Relaxed structures from a DFT study of the Si vacancy at the C core of the basal 90° Shockley partial in SiC (P63mc)

They can include metastable forms and reference structures, such as a clean host or a free molecule. Learned potentials proposed many of the starting structures, and made any amorphous part.

The defect in the dipole's cell (C448Si447, charge +2), relaxed in r2SCAN:
895
Lattice="19.5304 -20.1947 -1.4829 17.7455 20.1947 1.5496 0 0 12.3107" pbc="T T T"
C 7.021 -2.966 -0.065
Si 5.339 -2.252 -0.086
C 19.103 -17.97 -0.028
Si 20.9 -17.344 -0.027
C 20.983 -15.451 -0.006
C 15.689 -15.424 -0.01
Si 17.464 -14.8 -0.004
Si 22.775 -14.825 0
C 17.499 -12.908 0.015
C 22.814 -12.921 0.023
Si 15.738 -12.275 0.016
Si 21.041 -12.286 0.022
Si 26.387 -12.309 0.043
C 10.429 -10.415 0.026
C 15.737 -10.397 0.033
C 21.052 -10.391 0.039
C 26.398 -10.394 0.049
Si 13.964 -9.78 0.035
Si 19.273 -9.761 0.04
Si 24.618 -9.747 0.047
C 8.648 -7.953 0.01
Si 10.421 -7.363 0.041
C 31.813 -5.316 0.029
Si 6.938 -4.851 -0.021
Si 28.179 -4.581 0.036
C 33.735 -2.811 -0.002
C 28.171 -2.601 0.003
Si 31.969 -2.154 -0.016
C 13.942 -7.902 0.053
C 19.251 -7.864 0.058
C 24.615 -7.83 0.062
C 29.973 -7.824 0.05
Si 15.7 -7.266 0.057
Si 21.023 -7.232 0.063
Si 26.398 -7.179 0.063
C 10.415 -5.513 0.067
C 15.651 -5.385 0.077
C 20.97 -5.339 0.082
C 26.384 -5.256 0.077
Si 12.145 -4.833 0.078
Si 17.398 -4.733 0.083
Si 22.739 -4.695 0.089
C 12.096 -2.953 0.118
C 17.287 -2.84 0.102
C 22.626 -2.798 0.114
Si 15.496 -2.227 0.11
Si 20.797 -2.189 0.108
Si 26.228 -2.08 0.127
C 15.296 -0.339 0.116
C 20.589 -0.305 0.122
Si 13.474 0.277 0.142
Si 18.776 0.322 0.113
Si 10.351 -2.407 0.174
Si 24.051 0.371 0.188
C 25.845 -0.223 0.294
C 9.87 -0.565 0.46
C 8.444 -0.538 1.149
C 29.627 -0.196 1.316
C 2.943 -0.319 1.426
Si 4.772 0.297 1.38
Si 31.416 0.387 1.437
C 4.942 2.183 1.44
Si 6.777 2.772 1.442
Si 18.245 -17.331 1.513
C 23.657 -15.472 1.535
C 18.328 -15.441 1.531
Si 14.834 -14.775 1.531
Si 20.11 -14.811 1.536
Si 7.767 -7.357 1.542
C 7.783 -5.498 1.528
C 4.438 -2.875 1.459
C 30.999 -2.759 1.534
Si 7.904 -2.39 1.459
Si 2.712 -2.215 1.461
Si 34.67 -2.186 1.531
Si 29.21 -2.055 1.505
C 34.881 -0.292 1.497
Si 36.685 0.334 1.509
C 31.588 2.275 1.505
Si 33.363 2.884 1.518
Si 28.166 3.026 1.532
C 6.822 4.676 1.496
C 28.179 4.871 1.544
Si 8.625 5.303 1.55
Si 29.949 5.455 1.543
C 8.634 7.229 1.549
C 12.207 9.782 1.547
Si 10.43 10.44 1.54
Si 15.776 10.408 1.549
C 15.8 12.311 1.53
C 21.101 12.285 1.537
Si 17.584 12.931 1.529
Si 22.872 12.887 1.54
Si 12.242 12.974 1.528
C 17.644 14.825 1.51
C 22.912 14.767 1.52
Si 14.099 15.484 1.506
Si 19.434 15.451 1.508
C 19.555 17.35 1.48
Si 17.81 17.995 1.478
C 14.857 -12.894 1.552
C 20.151 -12.914 1.557
C 25.488 -12.945 1.575
Si 13.093 -12.271 1.553
Si 18.383 -12.283 1.557
Si 23.711 -12.294 1.567
C 13.088 -10.406 1.57
C 18.389 -10.395 1.575
C 23.725 -10.389 1.582
Si 11.314 -9.808 1.568
Si 16.615 -9.767 1.577
Si 21.942 -9.755 1.582
Si 27.291 -9.746 1.591
C 11.303 -7.946 1.581
C 16.59 -7.878 1.595
C 21.928 -7.851 1.599
C 27.296 -7.818 1.598
Si 13.056 -7.301 1.595
Si 18.354 -7.245 1.6
Si 23.706 -7.211 1.604
Si 29.08 -7.172 1.588
C 13.021 -5.424 1.62
C 18.297 -5.357 1.62
C 23.665 -5.31 1.622
C 29.093 -5.236 1.576
Si 9.545 -4.93 1.606
Si 14.767 -4.772 1.622
Si 20.055 -4.716 1.625
Si 30.925 -4.662 1.564
Si 25.445 -4.649 1.626
C 14.678 -2.894 1.648
C 19.938 -2.821 1.645
Si 18.129 -2.204 1.645
C 15.938 2.199 1.633
C 21.249 2.229 1.636
C 10.472 2.331 1.576
C 26.432 2.39 1.635
Si 12.304 2.76 1.61
Si 17.701 2.836 1.627
Si 22.984 2.879 1.638
C 12.24 4.68 1.586
C 17.615 4.725 1.602
C 22.921 4.761 1.606
Si 14.024 5.336 1.59
Si 19.379 5.365 1.601
Si 24.661 5.435 1.594
C 13.993 7.243 1.571
C 19.339 7.257 1.58
C 24.643 7.302 1.578
C 29.954 7.321 1.561
Si 12.206 7.869 1.562
Si 17.558 7.88 1.574
Si 22.868 7.895 1.578
Si 28.181 7.923 1.565
C 17.55 9.771 1.556
C 22.856 9.767 1.564
Si 21.088 10.397 1.557
Si 26.397 10.378 1.568
C 9.559 -3.093 1.667
C 25.352 -2.747 1.66
Si 12.902 -2.305 1.655
Si 23.487 -2.159 1.66
C 12.795 -0.472 1.672
C 17.926 -0.318 1.655
C 23.22 -0.28 1.708
Si 16.11 0.306 1.661
Si 21.419 0.339 1.67
Si 26.624 0.545 1.876
Si 7.501 0.216 2.759
Si 28.831 0.549 2.811
C 5.642 -0.368 2.897
Si 6.932 -4.869 3.049
C 7.008 -2.993 2.997
Si 5.328 -2.265 2.986
C 32.238 -0.264 2.987
Si 2.074 0.322 2.97
Si 34.036 0.35 3.03
C 7.684 2.091 2.985
C 2.241 2.212 2.99
C 29.009 2.395 3.046
Si 4.053 2.828 2.985
Si 30.769 2.946 3.049
Si 5.928 5.336 3.035
C 14.976 14.842 3.048
Si 22.068 15.419 3.049
Si 16.778 15.465 3.045
C 16.895 17.364 3.022
C 19.101 -17.97 3.05
Si 20.899 -17.345 3.05
C 20.982 -15.452 3.071
C 15.688 -15.425 3.067
Si 17.463 -14.801 3.073
Si 22.774 -14.825 3.077
C 17.499 -12.909 3.093
C 22.814 -12.922 3.101
Si 15.737 -12.276 3.094
Si 21.041 -12.286 3.1
Si 26.387 -12.311 3.121
C 10.429 -10.415 3.104
C 15.736 -10.397 3.112
C 21.052 -10.392 3.117
C 26.398 -10.395 3.127
Si 13.964 -9.78 3.112
Si 19.273 -9.761 3.118
Si 24.618 -9.748 3.125
C 8.648 -7.952 3.088
C 13.942 -7.901 3.131
C 19.251 -7.865 3.136
C 24.615 -7.83 3.139
C 29.973 -7.824 3.127
Si 10.421 -7.363 3.119
Si 15.7 -7.265 3.139
Si 21.022 -7.232 3.141
Si 26.398 -7.18 3.14
C 10.411 -5.51 3.145
C 31.812 -5.316 3.106
Si 28.178 -4.58 3.112
C 33.735 -2.811 3.075
C 28.168 -2.602 3.078
Si 31.968 -2.153 3.059
C 34.205 2.239 3.054
Si 9.532 2.699 3.118
C 9.522 4.639 3.11
C 14.932 4.706 3.136
C 20.275 4.737 3.144
C 25.545 4.834 3.133
C 30.812 4.817 3.076
Si 11.321 5.301 3.116
Si 16.708 5.352 3.136
Si 22.029 5.383 3.14
Si 27.299 5.471 3.092
C 11.31 7.223 3.102
C 16.67 7.25 3.115
C 21.996 7.268 3.12
C 27.295 7.328 3.102
Si 9.53 7.87 3.089
Si 14.885 7.874 3.108
Si 20.218 7.883 3.116
Si 25.519 7.914 3.113
C 9.537 9.791 3.08
C 14.882 9.774 3.09
C 20.207 9.767 3.098
C 25.511 9.774 3.108
Si 13.105 10.418 3.084
Si 18.437 10.403 3.091
Si 23.737 10.385 3.1
C 13.127 12.33 3.069
C 18.457 12.3 3.072
C 23.739 12.259 3.084
Si 14.92 12.944 3.066
Si 20.233 12.917 3.072
C 20.289 14.808 3.051
C 15.648 -5.383 3.162
C 20.969 -5.339 3.16
C 26.383 -5.257 3.154
Si 12.134 -4.817 3.159
Si 17.395 -4.731 3.163
Si 22.737 -4.695 3.166
C 12.059 -2.914 3.197
C 17.279 -2.837 3.183
C 22.622 -2.8 3.194
Si 10.288 -2.407 3.214
Si 15.482 -2.224 3.188
Si 20.793 -2.188 3.188
Si 26.225 -2.08 3.201
C 15.244 -0.338 3.207
C 20.577 -0.304 3.205
Si 13.383 0.28 3.233
Si 18.77 0.322 3.194
C 13.227 2.165 3.17
C 18.605 2.214 3.171
C 23.866 2.26 3.182
Si 15.014 2.813 3.163
Si 20.355 2.852 3.17
Si 25.566 2.975 3.166
Si 24.042 0.371 3.258
C 25.835 -0.223 3.363
C 9.608 -0.726 3.926
C 8.215 -0.61 4.307
C 29.62 -0.199 4.385
C 4.437 -2.878 4.54
Si 2.709 -2.217 4.539
C 2.934 -0.321 4.5
Si 4.756 0.293 4.465
Si 31.408 0.388 4.506
C 4.936 2.181 4.518
Si 6.767 2.773 4.529
C 18.006 19.891 4.531
Si 18.243 -17.332 4.591
C 23.655 -15.471 4.613
C 18.326 -15.442 4.609
Si 14.834 -14.775 4.608
Si 20.109 -14.812 4.614
C 14.856 -12.894 4.629
C 20.15 -12.914 4.634
Si 13.092 -12.271 4.63
Si 18.383 -12.283 4.635
Si 23.71 -12.294 4.645
C 13.088 -10.406 4.647
Si 11.314 -9.807 4.646
Si 7.767 -7.356 4.622
C 7.779 -5.492 4.61
Si 30.923 -4.663 4.641
C 30.996 -2.76 4.61
Si 7.828 -2.47 4.559
Si 34.666 -2.186 4.609
Si 29.207 -2.058 4.577
C 34.87 -0.291 4.579
Si 36.68 0.334 4.588
C 31.586 2.274 4.58
Si 33.361 2.884 4.593
Si 28.166 3.028 4.599
C 6.818 4.676 4.572
C 28.179 4.871 4.62
Si 8.623 5.296 4.634
Si 29.949 5.454 4.618
C 8.634 7.223 4.628
C 13.991 7.239 4.649
C 29.954 7.321 4.639
Si 12.204 7.866 4.64
Si 28.18 7.923 4.642
C 12.206 9.779 4.624
C 17.55 9.771 4.633
C 22.856 9.766 4.642
Si 10.43 10.44 4.618
Si 15.776 10.408 4.626
Si 21.087 10.395 4.634
Si 26.397 10.379 4.646
C 15.8 12.311 4.608
C 21.099 12.282 4.615
Si 17.584 12.931 4.607
Si 22.869 12.882 4.618
Si 12.242 12.974 4.605
C 17.644 14.825 4.588
C 22.907 14.761 4.597
Si 14.099 15.484 4.583
Si 19.433 15.45 4.585
C 19.555 17.349 4.556
Si 17.809 17.995 4.555
C 25.487 -12.944 4.652
C 18.389 -10.395 4.653
C 23.725 -10.389 4.66
Si 16.615 -9.767 4.655
Si 21.941 -9.755 4.66
Si 27.291 -9.747 4.669
C 11.302 -7.945 4.659
C 16.59 -7.878 4.674
C 21.928 -7.851 4.676
C 27.296 -7.818 4.676
Si 13.054 -7.298 4.669
Si 18.353 -7.245 4.678
Si 23.706 -7.211 4.681
Si 29.079 -7.173 4.664
C 13.016 -5.42 4.693
C 18.296 -5.356 4.698
C 23.665 -5.311 4.699
C 29.092 -5.237 4.652
Si 9.549 -4.933 4.689
Si 14.752 -4.754 4.7
Si 20.055 -4.715 4.703
Si 25.444 -4.651 4.702
C 14.641 -2.858 4.724
C 19.935 -2.821 4.724
C 25.351 -2.748 4.737
Si 12.855 -2.263 4.747
Si 18.125 -2.203 4.723
Si 23.486 -2.161 4.737
C 17.916 -0.317 4.733
Si 16.097 0.308 4.739
Si 21.415 0.339 4.747
C 10.495 2.098 4.702
C 15.932 2.2 4.709
C 21.249 2.229 4.714
C 26.43 2.393 4.705
Si 12.306 2.779 4.699
Si 17.698 2.836 4.704
Si 22.984 2.88 4.712
C 12.233 4.674 4.667
C 17.613 4.724 4.68
C 22.921 4.762 4.684
Si 14.021 5.333 4.669
Si 19.378 5.365 4.678
Si 24.662 5.434 4.67
C 19.339 7.257 4.658
C 24.643 7.301 4.656
Si 17.557 7.879 4.652
Si 22.868 7.895 4.656
C 9.54 -3.086 4.767
C 12.533 -0.378 4.807
C 23.218 -0.28 4.784
Si 26.614 0.549 4.925
Si 10.714 0.244 5.008
Si 7.418 0.226 5.886
Si 28.817 0.556 5.862
C 5.594 -0.363 5.994
Si 2.07 0.321 6.049
C 19.1 -17.971 6.128
Si 20.899 -17.345 6.129
C 20.982 -15.452 6.149
C 15.686 -15.424 6.145
Si 6.923 -4.875 6.144
C 6.984 -3.006 6.11
Si 5.313 -2.263 6.08
Si 31.959 -2.155 6.137
C 32.207 -0.263 6.073
Si 34.028 0.352 6.113
C 7.669 2.109 6.06
C 2.238 2.211 6.068
C 34.2 2.239 6.133
C 29.008 2.393 6.118
Si 4.049 2.829 6.065
Si 30.767 2.949 6.12
Si 5.926 5.337 6.113
C 13.126 12.331 6.146
C 18.456 12.299 6.149
Si 14.92 12.945 6.144
Si 20.232 12.915 6.15
C 14.975 14.843 6.126
C 20.288 14.807 6.129
Si 22.067 15.415 6.129
Si 16.777 15.465 6.123
C 16.893 17.364 6.099
Si 17.463 -14.8 6.151
Si 22.773 -14.825 6.155
C 17.498 -12.909 6.17
C 22.813 -12.921 6.178
Si 15.736 -12.276 6.171
Si 21.04 -12.286 6.177
Si 26.387 -12.311 6.198
C 10.429 -10.415 6.182
C 15.735 -10.397 6.189
C 21.052 -10.391 6.195
C 26.398 -10.395 6.204
Si 13.964 -9.779 6.189
Si 19.273 -9.761 6.195
Si 24.618 -9.748 6.202
C 8.648 -7.952 6.167
C 13.941 -7.899 6.206
C 19.251 -7.864 6.213
C 24.615 -7.831 6.217
C 29.973 -7.823 6.204
Si 10.421 -7.361 6.199
Si 15.698 -7.26 6.213
Si 21.023 -7.232 6.218
Si 26.398 -7.181 6.218
C 10.414 -5.509 6.227
C 15.643 -5.375 6.235
C 20.97 -5.339 6.237
C 26.382 -5.258 6.231
C 31.811 -5.314 6.184
Si 12.142 -4.821 6.241
Si 17.392 -4.729 6.239
Si 22.738 -4.695 6.244
Si 28.177 -4.586 6.188
C 33.729 -2.808 6.154
C 28.165 -2.608 6.154
C 18.605 2.214 6.247
Si 9.531 2.701 6.216
Si 15.018 2.819 6.244
Si 20.356 2.852 6.247
Si 25.568 2.977 6.235
C 9.524 4.627 6.188
C 14.933 4.71 6.215
C 20.276 4.737 6.222
C 25.547 4.832 6.212
C 30.811 4.817 6.152
Si 11.32 5.3 6.2
Si 16.709 5.354 6.214
Si 22.029 5.383 6.218
Si 27.302 5.469 6.169
C 11.309 7.221 6.18
C 16.67 7.251 6.193
C 21.996 7.267 6.198
C 27.296 7.326 6.18
Si 9.53 7.87 6.166
Si 14.884 7.874 6.186
Si 20.218 7.883 6.194
Si 25.52 7.913 6.191
C 9.537 9.791 6.157
C 14.882 9.773 6.167
C 20.207 9.766 6.176
C 25.511 9.773 6.186
Si 13.105 10.418 6.161
Si 18.437 10.403 6.169
Si 23.737 10.384 6.178
C 23.739 12.259 6.162
C 12.079 -2.933 6.282
C 17.274 -2.835 6.258
C 22.624 -2.798 6.273
Si 10.32 -2.413 6.337
Si 15.477 -2.221 6.266
Si 20.794 -2.188 6.265
Si 26.227 -2.092 6.275
C 15.24 -0.335 6.285
C 20.58 -0.304 6.284
Si 13.414 0.281 6.329
Si 18.768 0.323 6.27
Si 24.035 0.376 6.329
C 13.237 2.172 6.254
C 23.869 2.262 6.259
C 25.843 -0.225 6.427
C 9.877 -0.578 6.66
C 8.333 -0.574 7.254
C 29.531 -0.194 7.477
Si 4.738 0.297 7.55
C 4.428 -2.878 7.625
Si 7.888 -2.406 7.618
Si 2.704 -2.215 7.622
C 2.922 -0.319 7.585
Si 31.401 0.405 7.597
C 4.931 2.186 7.598
Si 6.766 2.78 7.607
C 19.553 17.349 7.635
Si 17.808 17.995 7.633
C 18.005 19.891 7.607
Si 18.245 -17.331 7.669
C 23.654 -15.47 7.691
C 18.327 -15.442 7.687
Si 14.834 -14.775 7.688
Si 20.109 -14.811 7.692
C 14.856 -12.895 7.707
C 20.151 -12.914 7.712
C 25.486 -12.941 7.73
Si 13.092 -12.271 7.708
Si 18.383 -12.282 7.713
Si 23.71 -12.293 7.722
C 13.088 -10.406 7.724
C 18.388 -10.395 7.73
C 23.724 -10.388 7.737
Si 11.314 -9.807 7.724
Si 16.614 -9.765 7.731
Si 21.941 -9.755 7.737
Si 27.29 -9.745 7.746
C 11.303 -7.945 7.737
C 16.589 -7.876 7.749
Si 7.767 -7.356 7.702
Si 13.056 -7.3 7.748
Si 29.079 -7.174 7.742
C 7.781 -5.499 7.69
C 29.091 -5.238 7.73
Si 30.921 -4.662 7.719
C 30.987 -2.752 7.688
Si 34.666 -2.186 7.686
Si 29.188 -2.075 7.662
C 34.874 -0.291 7.652
Si 36.683 0.334 7.665
C 31.576 2.281 7.661
Si 33.361 2.886 7.673
Si 28.173 3.022 7.674
C 6.816 4.682 7.651
C 12.236 4.676 7.747
C 28.179 4.864 7.699
Si 8.624 5.295 7.71
Si 14.022 5.335 7.748
Si 24.663 5.433 7.749
Si 29.949 5.453 7.696
C 8.635 7.223 7.703
C 13.992 7.241 7.727
C 19.339 7.257 7.735
C 24.644 7.301 7.733
C 29.953 7.319 7.717
Si 12.204 7.868 7.718
Si 17.558 7.88 7.729
Si 22.868 7.894 7.734
Si 28.18 7.923 7.72
C 12.207 9.78 7.701
C 17.55 9.771 7.711
C 22.856 9.766 7.719
Si 10.43 10.441 7.694
Si 15.776 10.408 7.704
Si 21.086 10.394 7.712
Si 26.397 10.379 7.724
C 15.799 12.311 7.685
C 21.097 12.28 7.693
Si 17.583 12.931 7.685
Si 22.866 12.879 7.697
Si 12.242 12.975 7.682
C 17.643 14.825 7.666
C 22.9 14.755 7.677
Si 19.432 15.45 7.663
Si 14.097 15.485 7.661
C 21.928 -7.85 7.754
C 27.295 -7.818 7.753
Si 18.353 -7.244 7.754
Si 23.706 -7.211 7.758
C 13.02 -5.425 7.774
C 18.296 -5.356 7.774
C 23.667 -5.31 7.777
Si 9.543 -4.922 7.77
Si 14.755 -4.754 7.779
Si 20.054 -4.715 7.779
Si 25.446 -4.651 7.781
C 9.558 -3.088 7.845
C 14.651 -2.86 7.806
C 19.935 -2.821 7.8
C 25.36 -2.745 7.818
Si 12.87 -2.262 7.831
Si 18.125 -2.203 7.798
Si 23.492 -2.162 7.816
C 17.919 -0.317 7.808
Si 16.103 0.309 7.816
Si 21.423 0.34 7.825
C 10.508 2.092 7.794
C 15.937 2.201 7.787
C 21.254 2.229 7.791
C 26.438 2.384 7.783
Si 12.306 2.778 7.787
Si 17.701 2.838 7.782
Si 22.987 2.882 7.791
C 17.615 4.726 7.757
C 22.923 4.762 7.761
Si 19.379 5.366 7.756
C 12.574 -0.376 7.902
C 23.239 -0.278 7.865
Si 26.559 0.556 7.967
Si 10.715 0.203 8.082
Si 7.483 0.216 8.928
C 5.623 -0.359 9.049
Si 28.901 0.568 9.031
Si 5.331 -2.255 9.147
C 32.22 -0.261 9.14
Si 2.072 0.322 9.132
C 7.684 2.109 9.127
C 2.238 2.213 9.148
Si 4.049 2.83 9.143
C 19.101 -17.97 9.205
Si 20.899 -17.343 9.207
C 20.983 -15.451 9.227
C 15.688 -15.424 9.223
Si 17.464 -14.8 9.229
Si 22.774 -14.824 9.234
C 17.499 -12.908 9.248
Si 15.737 -12.276 9.249
C 8.649 -7.952 9.245
Si 6.933 -4.856 9.214
C 7.011 -2.978 9.169
C 33.73 -2.808 9.23
C 28.174 -2.616 9.239
Si 31.962 -2.153 9.215
Si 34.034 0.352 9.184
C 34.201 2.24 9.209
C 28.999 2.394 9.209
Si 30.773 2.952 9.211
C 30.808 4.817 9.233
Si 5.924 5.34 9.19
Si 27.303 5.469 9.248
Si 9.53 7.875 9.241
C 9.537 9.794 9.233
C 14.882 9.775 9.245
Si 13.105 10.419 9.238
Si 18.437 10.403 9.247
C 13.126 12.331 9.223
C 18.456 12.299 9.227
C 23.739 12.258 9.24
Si 14.92 12.945 9.221
Si 20.232 12.916 9.228
C 14.974 14.844 9.203
C 20.286 14.806 9.208
Si 22.064 15.417 9.209
Si 16.777 15.465 9.201
C 16.893 17.365 9.178
C 22.814 -12.921 9.257
Si 21.041 -12.286 9.255
Si 26.385 -12.306 9.275
C 10.429 -10.416 9.259
C 15.736 -10.398 9.266
C 21.052 -10.391 9.272
C 26.397 -10.392 9.282
Si 13.965 -9.78 9.267
Si 19.273 -9.761 9.273
Si 24.617 -9.746 9.28
C 13.943 -7.902 9.284
C 19.251 -7.864 9.29
C 24.615 -7.83 9.295
C 29.973 -7.823 9.282
Si 10.422 -7.359 9.277
Si 15.699 -7.261 9.291
Si 21.023 -7.232 9.295
Si 26.398 -7.181 9.296
C 10.414 -5.508 9.304
C 15.647 -5.377 9.312
C 20.97 -5.339 9.314
C 26.384 -5.258 9.309
C 31.811 -5.313 9.26
Si 12.143 -4.822 9.317
Si 17.395 -4.73 9.317
Si 22.739 -4.695 9.322
Si 28.181 -4.59 9.27
C 17.28 -2.837 9.336
C 22.626 -2.799 9.348
Si 15.486 -2.221 9.345
Si 20.796 -2.19 9.341
Si 18.777 0.323 9.343
C 13.247 2.174 9.335
C 18.609 2.215 9.324
C 23.876 2.264 9.337
Si 9.546 2.707 9.286
Si 15.023 2.821 9.323
Si 20.359 2.853 9.324
Si 25.576 2.975 9.334
C 9.525 4.636 9.263
C 14.937 4.712 9.292
C 20.277 4.737 9.299
C 25.55 4.83 9.288
Si 11.321 5.305 9.277
Si 16.711 5.355 9.291
Si 22.03 5.383 9.296
C 11.309 7.226 9.258
C 16.672 7.253 9.271
C 21.996 7.268 9.276
C 27.296 7.326 9.257
Si 14.886 7.876 9.264
Si 20.219 7.883 9.272
Si 25.52 7.913 9.269
C 20.207 9.767 9.254
C 25.511 9.773 9.264
Si 23.737 10.384 9.257
C 12.088 -2.935 9.361
Si 10.331 -2.401 9.412
Si 26.25 -2.098 9.357
C 15.26 -0.335 9.365
C 20.587 -0.305 9.357
Si 13.436 0.283 9.41
Si 24.061 0.385 9.41
C 25.931 -0.218 9.518
C 9.911 -0.562 9.743
C 8.332 -0.553 10.347
C 29.621 -0.2 10.563
Si 4.775 0.296 10.621
Si 18.246 -17.331 10.746
C 4.441 -2.873 10.698
Si 7.897 -2.388 10.69
Si 2.714 -2.214 10.697
Si 29.21 -2.068 10.743
C 2.944 -0.318 10.662
C 34.876 -0.291 10.728
Si 36.683 0.334 10.743
Si 31.425 0.393 10.679
C 4.939 2.185 10.673
C 31.585 2.277 10.739
Si 6.772 2.778 10.674
C 6.818 4.683 10.724
C 17.643 14.825 10.744
Si 14.098 15.485 10.739
Si 19.433 15.451 10.742
C 19.552 17.35 10.716
Si 17.808 17.995 10.713
C 18.006 19.892 10.688
C 23.657 -15.471 10.769
C 18.328 -15.441 10.765
Si 14.835 -14.774 10.766
Si 20.11 -14.811 10.769
C 14.857 -12.894 10.785
C 20.151 -12.913 10.79
C 25.488 -12.944 10.809
Si 13.093 -12.27 10.787
Si 18.383 -12.283 10.791
Si 23.711 -12.293 10.801
C 13.089 -10.406 10.802
C 18.389 -10.395 10.808
C 23.725 -10.389 10.815
Si 11.314 -9.808 10.801
Si 16.615 -9.767 10.808
Si 21.942 -9.755 10.815
Si 27.29 -9.745 10.825
C 11.304 -7.947 10.814
C 16.59 -7.879 10.826
C 21.928 -7.85 10.832
C 27.296 -7.817 10.832
Si 7.767 -7.351 10.778
Si 13.057 -7.303 10.825
Si 18.354 -7.245 10.832
Si 23.706 -7.21 10.837
Si 29.08 -7.174 10.821
C 7.781 -5.491 10.765
C 13.023 -5.431 10.848
C 29.094 -5.238 10.81
Si 9.545 -4.919 10.844
Si 30.925 -4.664 10.798
C 30.998 -2.759 10.768
Si 34.667 -2.186 10.764
Si 33.364 2.886 10.752
Si 28.165 3.031 10.777
C 12.24 4.682 10.823
C 17.617 4.727 10.835
C 22.923 4.761 10.838
C 28.18 4.872 10.778
Si 8.619 5.315 10.775
Si 14.024 5.338 10.825
Si 19.38 5.366 10.834
Si 24.664 5.433 10.828
Si 29.949 5.456 10.779
C 8.632 7.237 10.776
C 13.993 7.244 10.805
C 19.34 7.258 10.813
C 24.644 7.3 10.81
C 29.954 7.321 10.795
Si 12.206 7.871 10.795
Si 17.559 7.881 10.807
Si 22.868 7.894 10.811
Si 28.18 7.923 10.798
C 12.207 9.783 10.779
C 17.55 9.772 10.789
C 22.856 9.766 10.797
Si 10.43 10.441 10.773
Si 15.776 10.409 10.781
Si 21.088 10.396 10.79
Si 26.398 10.379 10.803
C 15.799 12.311 10.763
C 21.099 12.283 10.771
Si 17.583 12.931 10.763
Si 22.87 12.885 10.774
Si 12.242 12.975 10.76
C 22.908 14.764 10.754
C 18.298 -5.357 10.851
C 23.667 -5.309 10.855
Si 14.757 -4.758 10.856
Si 20.056 -4.716 10.857
Si 25.447 -4.649 10.858
C 9.564 -3.084 10.918
C 14.659 -2.864 10.883
C 19.94 -2.822 10.877
C 25.36 -2.743 10.89
Si 12.88 -2.263 10.904
Si 18.133 -2.204 10.875
Si 23.495 -2.163 10.89
C 17.937 -0.318 10.882
C 23.249 -0.28 10.934
Si 16.129 0.309 10.887
Si 21.428 0.34 10.897
C 10.514 2.11 10.867
C 15.944 2.202 10.864
C 21.254 2.229 10.868
C 26.435 2.39 10.874
Si 12.311 2.784 10.862
Si 17.705 2.839 10.859
Si 22.988 2.88 10.874
C 12.592 -0.376 10.972
Si 26.641 0.553 11.133
Si 10.744 0.229 11.18
Si 7.541 0.229 12.008
C 5.66 -0.358 12.138
Si 28.841 0.555 12.072
C 32.239 -0.264 12.222
Si 2.078 0.323 12.205
C 7.69 2.122 12.202
C 2.242 2.213 12.224
Si 4.054 2.829 12.218
Si 34.04 0.351 12.264
C 34.205 2.24 12.288
C 29.014 2.399 12.285
Si 9.53 2.759 12.325
Si 30.772 2.95 12.289
C 9.517 4.676 12.321
C 30.813 4.819 12.31
Si 5.929 5.336 12.267
Si 27.3 5.471 12.328
C 11.311 7.231 12.335
C 16.672 7.253 12.348
C 27.295 7.328 12.335
Si 9.53 7.874 12.32
Si 14.886 7.876 12.341
Si 20.219 7.884 12.349
Si 25.519 7.914 12.346
C 9.536 9.794 12.312
C 14.882 9.775 12.323
C 20.207 9.768 12.332
C 25.511 9.773 12.341
Si 13.105 10.419 12.316
Si 18.437 10.404 12.325
Si 23.737 10.386 12.334
C 13.126 12.331 12.301
C 18.457 12.3 12.305
C 23.74 12.26 12.317
Si 14.92 12.945 12.299
Si 20.233 12.918 12.305
C 14.975 14.843 12.281
C 20.29 14.809 12.285
Si 22.07 15.422 12.285
Si 16.777 15.465 12.278
C 16.893 17.364 12.255
C 13.254 2.166 12.404
C 18.608 2.214 12.403
C 23.868 2.26 12.417
Si 15.026 2.821 12.398
Si 20.358 2.852 12.403
Si 25.567 2.976 12.41
C 14.938 4.712 12.369
C 20.277 4.737 12.377
C 25.546 4.833 12.368
Si 11.322 5.313 12.351
Si 16.712 5.355 12.369
Si 22.03 5.383 12.374
C 21.996 7.267 12.353
C 18.01 19.892 13.764
